Relaxed surfaces of Hf3TiO8 (P-1)

Miller indices refer to the conventional cell with roughly a = 5.1 Å, b = 5.3 Å, c = 10.2 Å, alpha = 90.7°, beta = 90.7°, gamma = 99.6°. A slab's termination, or an adsorbate's site, needn't be the most stable one. Unless it was free, the lattice is the bulk crystal's, which may come from another functional.

A (011) slab (18 Hf, 48 O and 6 Ti atoms), relaxed in r2SCAN:
72
Lattice="5.0439 0 0 -0.6896 11.5119 0 0 0 28.7337" pbc="T T F"
O 0.968 9.197 7.341
O 1.978 0.415 7.527
Ti 0.134 10.679 7.906
O 4.488 1.311 8.16
O 3.611 7.14 8.251
Hf 2.346 8.52 8.681
O 3.461 10.262 8.896
Hf -0.013 3.03 9.003
O 3.6 4.459 9.107
Hf 2.974 0.656 9.304
O 1.778 2.287 9.547
O 0.837 10.568 9.635
O 0.919 4.751 9.787
Hf 4.487 6.269 9.85
O 1.052 7.575 9.837
O 4.078 2.349 10.611
O 3.368 8.271 10.636
Hf 2.48 3.876 10.797
Hf 4.336 10.048 11.023
O 2.843 11.465 11.235
O 3.051 5.833 11.319
Ti 1.847 7.56 11.749
O 0.41 6.413 11.898
O 0.955 9.175 12.033
O 0.857 0.212 12.098
O 1.132 2.954 12.108
Ti 4.803 1.663 12.374
O 3.499 3.789 12.748
O 3.411 9.65 12.906
Hf 1.794 10.866 13.126
Hf 4.2 5.676 13.292
O 3.191 1.266 13.536
O 2.666 7.131 13.548
Hf 1.981 3.199 14.038
O 0.404 1.851 14.195
O 0.848 4.834 14.169
O 0.449 10.18 14.539
O 0.006 7.198 14.564
Hf 3.916 8.833 14.696
O 3.232 4.9 15.185
O 2.707 10.765 15.197
Hf 1.697 6.355 15.442
Hf 4.103 1.166 15.608
O 2.487 2.381 15.828
O 2.399 8.242 15.985
Ti 1.094 10.369 16.36
O 0.686 0.308 16.636
O -0.278 9.077 16.626
O -0.101 2.857 16.701
O 0.444 5.618 16.836
Ti 4.051 4.472 16.985
O 2.846 6.199 17.415
O 3.054 0.567 17.499
Hf 1.561 1.983 17.71
Hf 3.418 8.155 17.937
O 2.529 3.76 18.098
O 1.819 9.683 18.123
O -0.199 4.457 18.897
Hf 1.411 5.762 18.884
O -0.066 7.281 18.947
O 0.016 1.464 19.098
O 4.119 9.745 19.187
Hf 2.924 11.375 19.43
O 2.298 7.573 19.626
Hf 0.867 9.001 19.731
O 2.437 1.77 19.838
Hf 3.552 3.511 20.053
O 2.286 4.892 20.483
O 1.409 10.72 20.574
Ti 0.72 1.352 20.828
O 4.609 0.104 21.207
O -0.115 2.834 21.392

A (2-10) slab (30 Hf, 80 O and 10 Ti atoms), relaxed in r2SCAN:
120
Lattice="10.2033 0 0 0.1938 10.9158 0 0 0 28.0961" pbc="T T F"
O 1.32 5.49 7.308
O 3.93 2.602 7.957
Hf 2.378 3.999 7.984
O 3.312 10.113 8.149
O 1.35 2.266 8.225
O 6.741 7.776 8.545
Ti 2.846 0.854 8.658
O 1.154 8.134 8.667
Hf 0.464 6.262 8.97
O 9.187 4.732 9.103
O 3.841 5.031 9.056
Hf 5.468 6.429 9.17
O 6.357 4.593 9.427
O 9.391 0.978 9.662
Hf 10.035 2.826 9.659
Hf 4.933 3.08 9.68
O 1.421 4.424 9.685
O 4.28 1.041 9.818
Hf 2.491 9.002 9.755
O 6.764 10.223 9.769
O 1.765 0.103 9.979
O 4.096 7.643 10.027
O 9.022 7.186 10.126
Ti 7.413 8.614 10.112
Hf 7.994 5.212 10.729
O 1.53 6.659 10.752
O 6.497 6.834 10.843
O 6.182 2.074 11.033
O 3.517 3.352 11.028
Ti 2.706 5.214 11.05
O 8.528 3.224 11.056
Hf 0.084 0.156 11.206
Hf 5.36 0.091 11.266
O 0.83 2.23 11.269
O 8.989 9.489 11.385
O 1.294 9.166 11.55
O 3.952 9.676 11.576
Hf 10.09 7.654 11.939
O 6.453 9.113 11.901
O 4.215 5.762 12.029
Hf 4.885 7.781 12.03
O 9.428 5.606 12.106
O 6.754 4.418 12.269
Ti 7.417 2.524 12.376
O 1.789 4.538 12.441
O 8.84 0.98 12.606
Hf 2.366 2.45 12.56
O 3.853 1.053 12.685
O 1.353 0.523 13.067
O 6.395 0.566 13.059
Hf 8.02 9.957 13.208
Ti 2.933 9.988 13.346
O 8.588 7.895 13.385
O 3.438 8.063 13.373
Hf 5.295 4.825 13.648
O 0.885 6.88 13.562
O 6.03 6.863 13.584
Hf 0.19 4.852 13.736
O 8.946 3.321 13.831
O 3.836 3.35 13.95
O 6.341 2.902 14.146
O 1.231 2.931 14.266
Hf 4.882 1.426 14.448
Hf 9.987 1.399 14.36
O 4.34 10.304 14.512
O 9.486 10.287 14.534
O 6.933 9.104 14.723
O 1.782 9.272 14.711
Ti 7.438 7.179 14.751
Hf 2.351 7.21 14.888
O 3.782 5.685 15.037
O 8.824 5.728 15.029
O 6.324 5.199 15.411
Hf 7.811 3.801 15.536
O 1.337 5.271 15.49
O 8.388 1.713 15.655
Ti 2.76 3.727 15.72
O 3.423 1.833 15.827
O 0.749 0.646 15.99
O 5.962 0.49 16.067
Hf 5.486 9.386 16.066
O 3.918 8.055 16.195
Hf 0.281 9.513 16.157
O 6.419 7.491 16.52
O 9.076 8.001 16.547
O 1.382 7.678 16.711
O 9.347 4.021 16.827
Hf 4.817 6.161 16.83
Hf 10.093 6.095 16.89
Ti 7.471 1.037 17.046
O 1.649 3.028 17.04
O 6.66 2.899 17.068
O 3.995 4.177 17.063
O 3.874 10.334 17.253
O 8.84 10.509 17.344
Hf 2.183 1.039 17.367
Ti 2.958 8.553 17.984
O 1.348 9.981 17.97
O 8.412 6.148 18.117
O 6.275 9.524 18.069
O 5.896 5.21 18.278
O 3.606 6.944 18.327
Hf 7.88 8.165 18.341
O 8.755 1.827 18.411
Hf 5.244 3.171 18.416
Hf 0.142 3.426 18.437
O 0.786 5.274 18.434
O 3.82 1.658 18.669
Hf 4.902 10.738 18.926
O 6.335 1.22 19.04
O 0.99 1.519 18.993
Hf 9.907 10.905 19.126
Ti 7.331 5.398 19.438
O 9.217 9.033 19.429
O 3.629 9.391 19.552
O 8.827 3.985 19.871
O 7.059 7.054 19.947
Hf 7.799 2.253 20.112
O 6.247 3.649 20.139
O 8.857 0.761 20.789

A (1-10) slab (18 Hf, 48 O and 6 Ti atoms), relaxed in r2SCAN:
72
Lattice="6.6822 0 0 -0.204 10.2012 0 0 0 28.3522" pbc="T T F"
O 1.533 2.83 7.373
O 4.35 4.095 8.314
Ti 0.038 2.752 8.392
O 5.055 1.548 8.455
Hf 3.149 2.569 8.69
O 0.069 4.403 9.276
O -0.114 9.561 9.285
O 1.094 1.934 9.574
Hf 4.785 10.131 9.974
Hf 4.705 4.963 10.069
O 2.865 9.116 10.131
O 2.815 3.813 10.315
O 3.129 6.312 10.293
O 3.392 1.368 10.42
Hf 1.412 0.123 10.522
Hf 1.362 5.267 10.674
O 6.182 6.249 10.865
O 6.117 0.805 11.326
O 5.008 3.506 11.409
O 5.002 8.521 11.371
Hf 3.024 7.879 11.801
Ti 3.156 2.664 12.03
O 0.969 8.861 12.037
O 0.971 3.903 12.124
O 1.681 1.4 12.405
O 1.542 6.44 12.38
Ti 6.137 7.452 12.354
Hf 6.324 2.37 12.559
O 4.386 6.66 12.872
O 4.342 1.728 13.088
O 3.162 4.125 13.295
O 3.14 9.327 13.267
Hf 1.198 9.98 13.886
Hf 1.278 4.919 13.974
O 5.949 8.932 14.019
O 6.058 3.814 14.174
O 6.437 6.347 14.178
O 6.546 1.23 14.333
Hf 4.535 5.243 14.378
Hf 4.615 0.182 14.466
O 2.672 0.835 15.085
O 2.651 6.036 15.058
O 1.47 8.433 15.264
O 1.427 3.501 15.48
Hf 6.171 7.792 15.793
O 4.132 8.761 15.947
Ti 6.357 2.71 15.999
O 4.271 3.721 15.972
O 4.842 6.259 16.228
O 4.844 1.3 16.315
Ti 2.656 7.498 16.322
Hf 2.788 2.283 16.551
O 0.804 6.655 16.943
O 0.811 1.64 16.982
O 6.377 9.357 17.026
O 6.313 3.912 17.487
Hf 4.45 4.894 17.678
Hf 4.4 10.039 17.83
O 2.421 8.793 17.932
O 2.998 6.348 18.037
O 2.684 3.85 18.06
O 2.948 1.046 18.221
Hf 1.108 5.199 18.283
Hf 1.028 0.031 18.378
O 4.719 8.228 18.778
O 5.926 0.601 19.067
O 5.744 5.758 19.076
Hf 2.664 7.593 19.662
O 0.757 8.614 19.897
O 1.462 6.066 20.038
Ti 5.774 7.409 19.961
O 4.28 7.332 20.979
